Relaxed structures: GaSe on MoSTe

In the stack, the two sheets are strained by up to about 3% to share a cell.

The stack (Ga6Mo4S4Se6Te4), relaxed in r2SCAN+rVV10:
24
Lattice="6.6029 0 0 -3.3015 5.7183 0 0 0 25.8657" pbc="T T F"
S 0 1.905 6.981
S 3.3 1.905 6.981
S -1.653 4.763 6.981
S 1.646 4.766 6.981
Mo 3.296 0.001 8.468
Mo 1.652 2.86 8.465
Mo 4.951 2.856 8.466
Mo 3.299 5.716 8.464
Te 0.005 1.903 10.372
Te 3.301 1.907 10.384
Te -1.657 4.759 10.38
Te 1.643 4.769 10.377
Se 2.518 0.175 14.125
Se -0.796 2.079 14.134
Se 2.517 3.977 14.128
Ga 0.315 0.17 15.266
Ga 3.614 2.077 15.275
Ga 0.314 3.985 15.267
Ga 0.313 0.171 17.706
Ga 3.613 2.077 17.708
Ga 0.313 3.984 17.706
Se 2.51 0.17 18.842
Se -0.79 2.076 18.84
Se 2.511 3.983 18.841
